Relaxed structures: Pmn21 Cu2CdSiSe4(010) on I-42d CuGaSe2(101)

2 cells of Cu2CdSiSe4(010) on 3 of CuGaSe2(101), with [001] along [11-1]; the film is strained by +3.6% and −4.3% in the plane and +1.0% along its normal. The learned potential PET-MAD placed the film on the substrate, for up to three pairs of terminations. DFT then relaxed up to 6 Å on each side of the interface, with the rest of the substrate held and the rest of the film rigid, and the same atoms of each slab alone.

The interface (16 Cd, 62 Cu, 30 Ga, 124 Se and 16 Si atoms), relaxed in r2SCAN+rVV10:
248
Lattice="-2.7971 6.1885 0 -13.9858 -6.1885 0 0 0 64.8" pbc="T T F"
Se -15.368 -0.883 6.811
Se -9.774 -0.883 6.811
Se -4.179 -0.883 6.811
Se -12.672 -3.274 7.822
Se -9.874 2.914 7.822
Se -4.28 2.914 7.822
Ga -14.379 0.838 7.999
Ga -8.784 0.838 7.999
Ga -3.19 0.838 7.999
Ga -11.201 -1.532 8.596
Ga -5.606 -1.532 8.596
Ga -2.809 4.657 8.596
Se -12.502 0.423 9.375
Se -6.907 0.423 9.375
Se -1.313 0.423 9.375
Cu -13.873 -3.852 9.815
Cu -11.076 2.336 9.815
Cu -5.482 2.336 9.815
Se -15.382 -2.083 10.512
Se -9.787 -2.083 10.512
Se -6.99 4.105 10.512
Cu -14.018 -0.21 11.128
Cu -8.424 -0.21 11.128
Cu -2.829 -0.21 11.128
Se -12.592 -4.522 11.746
Se -9.795 1.666 11.746
Se -4.201 1.666 11.746
Ga -11.189 -2.662 12.387
Ga -8.392 3.527 12.387
Ga -2.797 3.527 12.387
Se -12.609 -0.798 13.011
Se -7.015 -0.798 13.011
Se -4.217 5.39 13.011
Ga -13.986 -5.124 13.635
Ga -11.189 1.065 13.635
Ga -5.594 1.065 13.635
Se -9.79 -3.251 14.278
Se -6.993 2.938 14.278
Se -1.399 2.938 14.278
Cu -13.986 -1.397 14.882
Cu -8.392 -1.397 14.882
Cu -5.594 4.791 14.882
Se -15.363 0.466 15.506
Se -9.768 0.466 15.506
Se -4.174 0.466 15.506
Cu -11.189 -3.859 16.13
Cu -8.392 2.329 16.13
Cu -2.797 2.329 16.13
Se -12.587 -2.006 16.734
Se -6.993 -2.006 16.734
Se -4.196 4.183 16.734
Ga -11.189 -0.133 17.378
Ga -5.594 -0.133 17.378
Ga -2.797 6.055 17.378
Se -12.609 1.73 18.001
Se -7.014 1.73 18.001
Se -1.42 1.73 18.001
Ga -13.986 -2.595 18.625
Ga -8.392 -2.595 18.625
Ga -5.594 3.593 18.625
Se -15.384 -0.722 19.268
Se -9.79 -0.722 19.268
Se -4.196 -0.722 19.268
Cu -13.986 1.131 19.873
Cu -8.392 1.131 19.873
Cu -2.797 1.131 19.873
Se -12.566 -3.194 20.496
Se -9.768 2.994 20.496
Se -4.174 2.994 20.496
Cu -11.189 -1.331 21.12
Cu -5.594 -1.331 21.12
Cu -2.797 4.858 21.12
Se -12.587 0.523 21.725
Se -6.993 0.523 21.725
Se -1.399 0.523 21.725
Ga -13.986 -3.793 22.368
Ga -11.189 2.396 22.368
Ga -5.594 2.396 22.368
Se -15.406 -1.93 22.991
Se -9.812 -1.93 22.991
Se -7.014 4.259 22.991
Ga -13.986 -0.066 23.615
Ga -8.392 -0.066 23.615
Ga -2.797 -0.066 23.615
Se -12.587 -4.382 24.258
Se -9.79 1.806 24.258
Se -4.196 1.806 24.258
Cu -11.189 -2.529 24.863
Cu -8.392 3.66 24.863
Cu -2.797 3.66 24.863
Se -12.566 -0.665 25.487
Se -6.971 -0.665 25.487
Se -4.174 5.523 25.487
Cu -13.98 -4.985 26.147
Cu -11.168 1.159 26.101
Cu -5.57 1.163 26.1
Se -9.775 -3.164 26.637
Se -15.362 -3.085 26.724
Se -6.937 3.034 26.657
Ga -8.375 -1.344 27.356
Ga -14.04 -1.154 27.373
Ga -5.537 4.872 27.363
Se -9.812 0.529 27.948
Se -4.068 0.626 27.878
Se -12.66 -5.499 28.103
Ga -8.274 2.324 28.538
Ga -11.156 -3.576 28.56
Ga -2.707 2.497 28.652
Se -6.842 -1.951 29.154
Se -12.6 -1.693 29.264
Cu -5.775 0.149 29.298
Se -4.14 4.359 29.305
Cu -11.546 0.541 29.533
Cu -14.009 -6.003 30.052
Cu -14.079 -3.042 30.388
Se -7.238 1.466 30.47
Cu -5.721 3.189 30.528
Se -10.099 -4.062 30.58
Cu -7.977 -3.217 30.74
Se -1.797 1.661 30.717
Se -16.262 -0.738 32.474
Cu -1.498 3.212 32.558
Se -9.547 2.51 32.791
Se -6.083 4.025 32.787
Se -12.894 0.409 33.135
Cu -8.507 0.443 33.196
Cu -5.059 1.996 33.374
Se -13.265 -3.527 33.566
Se -6.228 -0.058 33.554
Si -5.327 -2.195 33.84
Cu -12.04 -1.627 33.762
Si -15.004 0.611 33.862
Cd -1.618 -0.562 34.083
Se -2.838 1.831 34.139
Se -9.77 -1.345 34.163
Cd -8.867 -3.824 34.373
Cd -13.674 -2.271 35.975
Cd -6.7 0.896 36.023
Se -7.842 3.34 36.033
Se -14.913 0.113 36.11
Si -10.164 -0.723 36.346
Si -3.176 2.387 36.332
Se -4.189 4.459 36.459
Se -11.129 1.328 36.704
Cu -10.678 -4.554 37.299
Cu -7.041 -2.918 37.327
Cu -3.619 -1.418 37.341
Cu -0.161 0.128 37.355
Se -11.432 -2.247 37.467
Se -8.189 -0.815 37.463
Se -4.439 0.847 37.467
Se -1.196 2.279 37.463
Se -16.329 -0.7 39.548
Se -9.336 2.394 39.548
Se -13.084 0.731 39.554
Se -6.091 3.825 39.554
Cu -11.934 -1.407 39.694
Cu -8.472 0.147 39.681
Cu -4.941 1.687 39.694
Cu -1.479 3.241 39.681
Se -13.22 -3.265 40.53
Se -6.228 -0.17 40.53
Si -12.27 -5.367 40.706
Si -5.277 -2.273 40.706
Cd -8.786 -3.77 40.944
Cd -1.794 -0.676 40.944
Se -9.886 -1.33 40.953
Se -2.893 1.764 40.953
Cd -13.681 -2.22 42.917
Se -14.785 0.221 42.904
Cd -6.688 0.874 42.917
Se -7.792 3.315 42.904
Si -10.169 -0.729 43.152
Si -3.176 2.365 43.152
Se -11.119 1.372 43.327
Se -4.126 4.466 43.327
Cu -14.037 -6.049 44.163
Cu -10.569 -4.497 44.176
Cu -7.044 -2.954 44.163
Cu -3.576 -1.403 44.176
Se -11.432 -2.247 44.309
Se -8.189 -0.815 44.306
Se -4.439 0.847 44.309
Se -1.196 2.279 44.306
Se -16.329 -0.7 46.391
Se -13.084 0.731 46.396
Se -9.336 2.394 46.391
Se -6.091 3.825 46.396
Cu -11.934 -1.407 46.536
Cu -8.472 0.147 46.523
Cu -4.941 1.687 46.536
Cu -1.479 3.241 46.523
Se -13.22 -3.265 47.373
Se -6.228 -0.17 47.373
Si -12.27 -5.367 47.548
Si -5.277 -2.273 47.548
Cd -8.786 -3.77 47.786
Se -9.886 -1.33 47.796
Cd -1.794 -0.676 47.786
Se -2.893 1.764 47.796
Se -14.785 0.221 49.746
Se -7.792 3.315 49.746
Cd -13.681 -2.22 49.759
Cd -6.688 0.874 49.759
Si -10.169 -0.729 49.995
Si -3.176 2.365 49.995
Se -11.119 1.372 50.17
Se -4.126 4.466 50.17
Cu -14.037 -6.049 51.006
Cu -10.569 -4.497 51.018
Cu -7.044 -2.954 51.006
Cu -3.576 -1.403 51.018
Se -8.189 -0.815 51.148
Se -1.196 2.279 51.148
Se -11.432 -2.247 51.151
Se -4.439 0.847 51.151
Se -16.329 -0.7 53.233
Se -13.084 0.731 53.239
Se -9.336 2.394 53.233
Se -6.091 3.825 53.239
Cu -11.934 -1.407 53.379
Cu -8.472 0.147 53.366
Cu -4.941 1.687 53.379
Cu -1.479 3.241 53.366
Se -13.218 -3.273 54.159
Se -6.225 -0.179 54.159
Si -12.27 -5.362 54.348
Si -5.277 -2.268 54.348
Se -9.898 -1.309 54.639
Se -2.905 1.785 54.639
Cd -8.792 -3.772 54.723
Cd -1.799 -0.677 54.723
Se -14.776 0.175 56.514
Se -7.783 3.269 56.514
Cd -13.644 -2.294 56.572
Cd -6.651 0.801 56.572
Si -10.159 -0.739 56.863
Si -3.166 2.355 56.863
Cu -10.6 -4.232 57.176
Cu -7.24 -2.723 57.167
Cu -3.607 -1.137 57.176
Cu -0.247 0.371 57.167
Se -11.118 1.374 57.21
Se -4.125 4.469 57.21
Se -11.438 -2.227 58.006
Se -8.196 -0.773 58.011
Se -4.446 0.868 58.006
Se -1.203 2.321 58.011

The strained slab of Pmn21 Cu2CdSiSe4(010) alone (16 Cd, 32 Cu, 64 Se and 16 Si atoms), relaxed in r2SCAN+rVV10:
128
Lattice="-2.7971 6.1885 0 -13.9858 -6.1885 0 0 0 38.4" pbc="T T F"
Se -16.338 -0.694 6.548
Se -13.075 0.764 6.549
Se -9.347 2.401 6.548
Se -6.084 3.86 6.545
Se -13.209 -3.28 7.344
Se -6.215 -0.184 7.345
Cu -15.482 -2.697 7.37
Cu -12.13 -1.198 7.373
Cu -8.488 0.398 7.369
Cu -5.135 1.9 7.37
Si -12.246 -5.404 7.689
Si -5.254 -2.309 7.688
Cd -8.748 -3.843 8
Se -9.877 -1.38 8.03
Cd -1.756 -0.75 7.997
Se -2.884 1.713 8.03
Cd -13.678 -2.232 9.824
Cd -6.685 0.863 9.825
Se -14.795 0.228 9.911
Se -7.801 3.323 9.91
Si -10.168 -0.72 10.202
Si -3.175 2.374 10.201
Se -11.118 1.368 10.401
Se -4.126 4.462 10.4
Cu -14.029 -6.024 11.176
Cu -10.591 -4.503 11.189
Cu -7.035 -2.929 11.176
Cu -3.598 -1.409 11.189
Se -11.428 -2.248 11.316
Se -8.185 -0.815 11.313
Se -4.436 0.847 11.316
Se -1.192 2.279 11.313
Se -16.325 -0.7 13.398
Se -13.08 0.731 13.404
Se -9.332 2.394 13.398
Se -6.087 3.825 13.404
Cu -11.93 -1.407 13.544
Cu -8.468 0.147 13.531
Cu -4.937 1.687 13.544
Cu -1.475 3.241 13.531
Se -13.217 -3.265 14.38
Se -6.224 -0.17 14.38
Si -12.266 -5.367 14.556
Si -5.273 -2.273 14.556
Cd -8.783 -3.77 14.794
Se -9.883 -1.33 14.803
Cd -1.79 -0.676 14.794
Se -2.89 1.764 14.803
Cd -13.677 -2.22 16.767
Se -14.781 0.221 16.753
Cd -6.684 0.874 16.767
Se -7.788 3.315 16.753
Si -10.165 -0.729 17.002
Si -3.172 2.365 17.002
Se -11.115 1.372 17.177
Se -4.122 4.466 17.177
Cu -14.033 -6.049 18.013
Cu -10.565 -4.497 18.026
Cu -7.04 -2.954 18.013
Cu -3.572 -1.403 18.026
Se -11.428 -2.248 18.159
Se -8.185 -0.815 18.156
Se -4.436 0.847 18.159
Se -1.192 2.279 18.156
Se -16.325 -0.7 20.241
Se -13.08 0.731 20.246
Se -9.332 2.394 20.241
Se -6.087 3.825 20.246
Cu -11.93 -1.407 20.386
Cu -8.468 0.147 20.373
Cu -4.937 1.687 20.386
Cu -1.475 3.241 20.373
Se -13.217 -3.265 21.223
Se -6.224 -0.17 21.223
Si -12.266 -5.367 21.398
Si -5.273 -2.273 21.398
Cd -8.783 -3.77 21.636
Se -9.883 -1.33 21.646
Cd -1.79 -0.676 21.636
Se -2.89 1.764 21.646
Cd -13.677 -2.22 23.609
Se -14.781 0.221 23.596
Cd -6.684 0.874 23.609
Se -7.788 3.315 23.596
Si -10.165 -0.729 23.845
Si -3.172 2.365 23.845
Se -11.115 1.372 24.02
Se -4.122 4.466 24.02
Cu -14.033 -6.049 24.856
Cu -10.565 -4.497 24.868
Cu -7.04 -2.954 24.856
Cu -3.572 -1.403 24.868
Se -11.428 -2.248 25.001
Se -8.185 -0.815 24.998
Se -4.436 0.847 25.001
Se -1.192 2.279 24.998
Se -16.325 -0.7 27.083
Se -13.08 0.731 27.089
Se -9.332 2.394 27.083
Se -6.087 3.825 27.089
Cu -11.93 -1.407 27.229
Cu -8.468 0.147 27.215
Cu -4.937 1.687 27.229
Cu -1.475 3.241 27.215
Se -13.214 -3.273 28.009
Se -6.221 -0.179 28.009
Si -12.267 -5.363 28.198
Si -5.274 -2.268 28.198
Se -9.895 -1.309 28.489
Se -2.902 1.785 28.489
Cd -8.788 -3.772 28.573
Cd -1.795 -0.677 28.573
Cd -13.64 -2.294 30.422
Se -14.772 0.175 30.363
Cd -6.647 0.8 30.422
Se -7.779 3.269 30.363
Si -10.156 -0.739 30.713
Si -3.163 2.355 30.713
Cu -10.596 -4.232 31.026
Cu -7.236 -2.723 31.017
Cu -3.603 -1.137 31.026
Cu -0.243 0.371 31.017
Se -11.114 1.374 31.059
Se -4.121 4.469 31.059
Se -11.435 -2.227 31.856
Se -8.192 -0.774 31.861
Se -4.442 0.868 31.856
Se -1.199 2.321 31.861

The interface (16 Cd, 62 Cu, 30 Ga, 124 Se and 16 Si atoms), relaxed in r2SCAN+rVV10:
248
Lattice="-2.7971 6.1885 0 -13.9858 -6.1885 0 0 0 64.8" pbc="T T F"
Se -12.968 1.667 6.616
Se -7.374 1.667 6.616
Se -1.78 1.667 6.616
Cu -14.066 -5.806 7.306
Cu -11.269 0.382 7.306
Cu -5.675 0.382 7.306
Cu -14.308 -3.24 7.901
Cu -8.714 -3.24 7.901
Cu -5.917 2.949 7.901
Se -15.28 -0.962 8.198
Se -9.686 -0.962 8.198
Se -4.092 -0.962 8.198
Ga -13.901 1.01 8.707
Ga -8.307 1.01 8.707
Ga -2.712 1.01 8.707
Se -12.566 -3.348 9.452
Se -9.768 2.841 9.452
Se -4.174 2.84 9.452
Ga -11.184 -1.436 10.049
Ga -5.59 -1.436 10.049
Ga -2.793 4.752 10.049
Se -12.591 0.419 10.687
Se -6.996 0.419 10.687
Se -1.402 0.419 10.687
Cu -13.991 -3.923 11.291
Cu -11.194 2.265 11.291
Cu -5.6 2.265 11.291
Se -15.363 -2.063 11.914
Se -9.768 -2.063 11.914
Se -6.971 4.126 11.914
Cu -13.986 -0.2 12.538
Cu -8.392 -0.199 12.538
Cu -2.797 -0.199 12.538
Se -12.587 -4.535 13.142
Se -9.79 1.654 13.142
Se -4.196 1.654 13.142
Ga -11.189 -2.662 13.786
Ga -8.392 3.527 13.786
Ga -2.797 3.527 13.786
Se -12.609 -0.798 14.409
Se -7.015 -0.798 14.409
Se -4.217 5.39 14.409
Ga -13.986 -5.124 15.033
Ga -11.189 1.065 15.033
Ga -5.594 1.065 15.033
Se -9.79 -3.251 15.676
Se -6.993 2.938 15.676
Se -1.399 2.938 15.676
Cu -13.986 -1.397 16.281
Cu -8.392 -1.397 16.281
Cu -5.594 4.791 16.281
Se -15.363 0.466 16.904
Se -9.768 0.466 16.904
Se -4.174 0.466 16.904
Cu -11.189 -3.859 17.528
Cu -8.392 2.329 17.528
Cu -2.797 2.329 17.528
Se -12.587 -2.006 18.133
Se -6.993 -2.006 18.133
Se -4.196 4.183 18.133
Ga -11.189 -0.133 18.776
Ga -5.594 -0.133 18.776
Ga -2.797 6.055 18.776
Se -12.609 1.73 19.399
Se -7.014 1.73 19.399
Se -1.42 1.73 19.399
Ga -13.986 -2.595 20.023
Ga -8.392 -2.595 20.023
Ga -5.594 3.593 20.023
Se -15.384 -0.722 20.666
Se -9.79 -0.722 20.666
Se -4.196 -0.722 20.666
Cu -13.986 1.131 21.271
Cu -8.392 1.131 21.271
Cu -2.797 1.131 21.271
Se -12.566 -3.194 21.895
Se -9.768 2.994 21.895
Se -4.174 2.994 21.895
Cu -11.189 -1.331 22.518
Cu -5.594 -1.331 22.518
Cu -2.797 4.858 22.518
Se -12.587 0.523 23.123
Se -6.993 0.523 23.123
Se -1.399 0.523 23.123
Ga -13.986 -3.793 23.766
Ga -11.189 2.396 23.766
Ga -5.594 2.396 23.766
Se -15.406 -1.93 24.39
Se -9.812 -1.93 24.39
Se -7.014 4.259 24.39
Ga -13.986 -0.066 25.014
Ga -8.392 -0.066 25.014
Ga -2.797 -0.066 25.014
Se -9.751 1.824 25.648
Se -12.574 -4.391 25.652
Se -4.215 1.791 25.675
Cu -11.167 -2.546 26.289
Cu -2.806 3.647 26.281
Cu -8.373 3.701 26.317
Se -12.547 -0.663 26.847
Se -6.974 -0.617 26.922
Se -4.21 5.516 26.864
Cu -13.86 -5.129 27.545
Cu -11.037 1.078 27.523
Cu -5.527 1.208 27.633
Se -15.233 -3.195 27.977
Se -9.603 -3.165 27.991
Se -6.985 3.056 28.183
Ga -13.952 -1.23 28.746
Ga -8.42 -1.175 28.811
Ga -2.85 -1.153 28.779
Ga -11.516 -3.621 29.269
Ga -3.153 2.678 29.309
Se -15.407 0.519 29.508
Se -9.944 0.529 29.557
Se -4.266 0.628 29.608
Ga -8.684 2.526 29.823
Se -3.935 4.593 30.349
Se -12.483 -1.907 30.466
Se -6.966 -1.731 30.651
Se -8.626 1.863 32.818
Se -15.674 -1.185 32.913
Se -5.451 3.295 32.919
Se -12.49 0.37 32.951
Cu -7.029 -2.272 33.074
Cu -13.877 -5.415 33.668
Cu -3.52 -0.852 33.651
Cu -10.539 -3.813 33.75
Se -12.805 -3.319 33.752
Se -5.799 -0.309 33.823
Si -13.73 -1.176 34.08
Si -6.704 1.83 34.081
Se -9.052 -2.11 34.326
Cd -10.225 0.303 34.255
Se -2.135 0.929 34.343
Cd -3.229 3.405 34.322
Cd -12.285 -4.386 36.182
Cd -5.281 -1.322 36.224
Se -13.972 -0.648 36.3
Se -7.017 2.408 36.281
Si -8.801 -2.788 36.512
Si -1.814 0.294 36.527
Se -10.645 1.302 36.662
Se -3.673 4.385 36.723
Cu -15.399 -2.124 37.526
Cu -11.903 -0.573 37.514
Cu -4.957 2.497 37.51
Cu -8.424 0.953 37.55
Se -14.535 -4.369 37.653
Se -10.786 -2.707 37.65
Se -7.542 -1.275 37.653
Se -3.793 0.387 37.65
Se -15.681 -1.159 39.741
Se -12.436 0.272 39.735
Se -8.688 1.935 39.741
Se -5.443 3.366 39.735
Cu -14.033 -5.209 39.881
Cu -10.503 -3.669 39.868
Cu -7.04 -2.115 39.881
Cu -3.51 -0.575 39.868
Se -12.747 -3.352 40.717
Se -5.754 -0.257 40.717
Si -13.698 -1.249 40.892
Si -6.705 1.845 40.892
Se -9.088 -2.192 41.14
Cd -10.188 0.248 41.131
Se -2.095 0.902 41.14
Cd -3.195 3.342 41.131
Cd -12.286 -4.396 43.104
Cd -5.293 -1.302 43.104
Se -13.98 -0.649 43.09
Se -6.987 2.446 43.09
Si -8.805 -2.793 43.339
Si -1.812 0.301 43.339
Se -10.652 1.294 43.514
Se -3.659 4.388 43.514
Cu -15.399 -2.119 44.363
Cu -11.93 -0.568 44.351
Cu -8.406 0.975 44.363
Cu -4.937 2.527 44.351
Se -14.535 -4.369 44.496
Se -10.786 -2.707 44.493
Se -7.542 -1.275 44.496
Se -3.793 0.387 44.493
Se -15.681 -1.159 46.583
Se -12.436 0.272 46.578
Se -8.688 1.935 46.583
Se -5.443 3.366 46.578
Cu -14.033 -5.209 46.723
Cu -10.503 -3.669 46.71
Cu -7.04 -2.115 46.723
Cu -3.51 -0.575 46.71
Se -12.747 -3.352 47.56
Se -5.754 -0.257 47.56
Si -13.698 -1.249 47.735
Si -6.705 1.845 47.735
Se -9.088 -2.192 47.983
Cd -10.188 0.248 47.973
Se -2.095 0.902 47.983
Cd -3.195 3.342 47.973
Cd -12.286 -4.396 49.946
Cd -5.293 -1.302 49.946
Se -13.98 -0.649 49.933
Se -6.987 2.446 49.933
Si -8.805 -2.793 50.182
Si -1.812 0.301 50.182
Se -10.652 1.294 50.357
Se -3.659 4.388 50.357
Cu -15.399 -2.119 51.205
Cu -11.93 -0.568 51.193
Cu -8.406 0.975 51.205
Cu -4.937 2.527 51.193
Se -14.535 -4.369 51.338
Se -10.786 -2.707 51.335
Se -7.542 -1.275 51.338
Se -3.793 0.387 51.335
Se -15.681 -1.159 53.426
Se -12.436 0.272 53.42
Se -8.688 1.935 53.426
Se -5.443 3.366 53.42
Cu -14.033 -5.209 53.566
Cu -10.503 -3.669 53.553
Cu -7.04 -2.115 53.566
Cu -3.51 -0.575 53.553
Se -12.749 -3.343 54.346
Se -5.757 -0.249 54.346
Si -13.697 -1.254 54.535
Si -6.704 1.84 54.535
Se -9.076 -2.213 54.826
Se -2.083 0.881 54.826
Cd -10.182 0.25 54.91
Cd -3.19 3.344 54.91
Se -13.989 -0.603 56.7
Se -6.996 2.491 56.7
Cd -12.323 -4.322 56.759
Cd -5.33 -1.228 56.759
Si -8.815 -2.783 57.05
Si -1.822 0.311 57.05
Cu -15.367 -2.385 57.363
Cu -11.735 -0.799 57.354
Cu -8.375 0.709 57.363
Se -10.654 1.292 57.397
Cu -4.742 2.295 57.354
Se -3.661 4.386 57.397
Se -14.529 -4.39 58.193
Se -10.778 -2.749 58.198
Se -7.536 -1.296 58.193
Se -3.785 0.346 58.198
